Relaxed structures: AlP0.375Sb0.625/GaP0.25Sb0.75 on GaSb(001)

Each layer is strained to the substrate's lattice, and an alloy is one quasirandom cell.

Bulk AlP0.375Sb0.625, strained in its (001) plane (AlP0.375Sb0.625), relaxed in r2SCAN+rVV10:
{"group": "Pm", "cell": {"a": 8.639, "b": 8.639, "c": 11.327, "beta": 90.0}, "sites": [["Al", "1a", 0.2535, 0, 0.3127], ["Al", "1a", 0.2698, 0, 0.8206], ["Al", "1a", 0.7269, 0, 0.827], ["Al", "1a", 0.7492, 0, 0.3305], ["Al", "1b", 0.2509, 0.5, 0.8049], ["Al", "1b", 0.2677, 0.5, 0.3022], ["Al", "1b", 0.7283, 0.5, 0.3189], ["Al", "1b", 0.7497, 0.5, 0.8129], ["Al", "2c", 0.0017, 0.2278, 0.5499], ["Al", "2c", 0.022, 0.2485, 0.0812], ["Al", "2c", 0.4812, 0.231, 0.0683], ["Al", "2c", 0.4972, 0.2483, 0.5368], ["P", "1a", 0.0052, 0, 0.4275], ["P", "1a", 0.492, 0, 0.9472], ["P", "1a", 0.496, 0, 0.4287], ["P", "1b", 0.4928, 0.5, 0.4297], ["P", "2c", 0.2574, 0.2446, 0.1972], ["Sb", "1a", 0.0044, 0, 0.944], ["Sb", "1b", 0.003, 0.5, 0.4308], ["Sb", "1b", 0.0068, 0.5, 0.9456], ["Sb", "1b", 0.4941, 0.5, 0.9458], ["Sb", "2c", 0.2554, 0.2431, 0.6792], ["Sb", "2c", 0.7437, 0.2436, 0.6806], ["Sb", "2c", 0.7461, 0.2449, 0.1923]]}

A superlattice of the two layers (24 Al, 24 Ga, 17 P and 31 Sb atoms), relaxed in r2SCAN:
96
Lattice="8.6394 0 0 0 8.6394 0 0 0 34.3409" pbc="T T T"
Al 0.222 4.177 0.692
Al 4.137 0.031 0.843
Al 0.192 0.133 0.755
Al 4.101 4.297 0.767
Sb 6.485 4.285 2.045
Sb 6.492 0.037 2.123
P 2.152 0.04 2.205
P 2.151 4.281 2.179
Al 2.236 6.477 3.399
Al 2.175 2.166 3.499
Al 6.353 6.463 3.553
Al 6.467 2.179 3.662
P 0.029 2.17 4.814
P 4.285 2.169 4.804
P 4.264 6.475 4.773
Sb 0.014 6.474 4.919
Al 4.296 0.01 6.036
Al 4.293 4.315 6.043
Al 0.006 0.208 6.224
Al 0.009 4.116 6.235
Sb 2.212 0.063 7.684
Sb 6.414 0.059 7.7
Sb 2.213 4.261 7.686
Sb 6.413 4.265 7.701
Al 2.167 6.479 9.128
Al 6.475 6.481 9.205
Al 2.332 2.166 9.307
Al 6.272 2.163 9.367
Sb 0.028 2.166 10.718
P 4.257 2.167 10.743
Sb 0.05 6.475 10.729
Sb 4.277 6.476 10.727
Al 4.163 0.169 12.112
Al 4.174 4.154 12.138
Al 0.185 0.009 12.272
Al 0.173 4.311 12.296
Sb 6.435 0.044 13.549
P 2.234 0.048 13.57
P 2.233 4.27 13.583
Sb 6.435 4.276 13.622
Al 2.342 6.483 14.767
Al 2.191 2.153 14.896
Al 6.239 6.516 15.039
Al 6.475 2.122 15.17
P 0.09 2.124 16.228
Sb 0.051 6.502 16.17
P 4.246 2.136 16.262
P 4.207 6.503 16.316
Ga 0.058 4.18 17.501
Ga 4.258 4.267 17.516
Ga 0.184 0.122 17.623
Ga 4.142 0.061 17.622
Sb 6.5 0.037 18.983
Sb 6.501 4.271 18.979
P 2.14 0.06 19.054
Sb 2.137 4.3 19.08
Ga 6.495 6.48 20.445
Ga 2.141 6.656 20.387
Ga 2.051 2.029 20.508
Ga 6.618 2.144 20.574
P 0.022 2.126 21.908
Sb 4.32 2.134 21.939
Sb 0.013 6.502 21.968
Sb 4.307 6.508 21.95
Ga 0.024 4.128 23.324
Ga -0.001 0.179 23.357
Ga 4.304 4.289 23.445
Ga 4.328 0.031 23.487
Sb 2.137 0.065 24.947
Sb 6.51 0.067 24.946
Sb 2.138 4.239 24.943
Sb 6.506 4.251 24.94
Ga 2.133 6.47 26.345
Ga 6.51 6.498 26.37
Ga 6.478 2.133 26.607
Ga 2.163 2.152 26.6
P 0.017 2.136 27.868
P 4.304 2.136 27.883
Sb 0.015 6.493 27.885
Sb 4.31 6.488 27.878
Ga 4.331 4.127 29.237
Ga 8.634 4.151 29.183
Ga 0.117 0.162 29.285
Ga 4.196 0.182 29.327
P 2.125 0.104 30.655
Sb 2.133 4.27 30.685
Sb 6.511 0.079 30.761
Sb 6.518 4.236 30.773
Ga 2.145 6.666 31.938
Ga 2.033 2.029 32.151
Ga 6.492 6.489 32.198
Ga 6.675 2.143 32.41
Sb 4.256 2.131 33.617
Sb 0.102 6.508 33.619
Sb 4.22 6.519 33.601
P 0.131 2.123 33.696
